Relaxed crystal structures

TaVRe (I4mm), relaxed in r2SCAN:
{"group": "I4mm", "cell": {"a": 3.107, "c": 9.438}, "sites": [["Re", "2a", 0, 0, 0], ["V", "2a", 0, 0, 0.3463], ["Ta", "2a", 0, 0, 0.6719]]}

TaWOs (I4mm), relaxed in r2SCAN:
{"group": "I4mm", "cell": {"a": 3.172, "c": 9.532}, "sites": [["Os", "2a", 0, 0, 0], ["W", "2a", 0, 0, 0.3316], ["Ta", "2a", 0, 0, 0.6667]]}

TaNbOs (I4mm), relaxed in r2SCAN:
{"group": "I4mm", "cell": {"a": 3.196, "c": 9.771}, "sites": [["Os", "2a", 0, 0, 0], ["Nb", "2a", 0, 0, 0.3348], ["Ta", "2a", 0, 0, 0.6614]]}

TaRhPt (Imm2), relaxed in r2SCAN:
{"group": "Imm2", "cell": {"a": 2.859, "b": 3.782, "c": 8.569}, "sites": [["Ta", "2a", 0, 0, 0], ["Rh", "2a", 0, 0, 0.3431], ["Pt", "2a", 0, 0, 0.6696]]}

TaRhPt (Pnma), relaxed in r2SCAN:
{"group": "Pnma", "cell": {"a": 5.519, "b": 4.038, "c": 8.336}, "sites": [["Pt", "4c", 0.1082, 0.25, 0.2387], ["Rh", "4c", 0.151, 0.25, 0.5789], ["Ta", "4c", 0.1656, 0.25, 0.9046]]}

TaNiIr (Imm2), relaxed in r2SCAN:
{"group": "Imm2", "cell": {"a": 2.96, "b": 3.51, "c": 8.22}, "sites": [["Ta", "2a", 0, 0, 0], ["Ni", "2a", 0, 0, 0.338], ["Ir", "2a", 0, 0, 0.6687]]}

TaRuPt (I4mm), relaxed in r2SCAN:
{"group": "I4mm", "cell": {"a": 3.251, "c": 9.02}, "sites": [["Ta", "2a", 0, 0, 0], ["Ru", "2a", 0, 0, 0.3541], ["Pt", "2a", 0, 0, 0.6653]]}
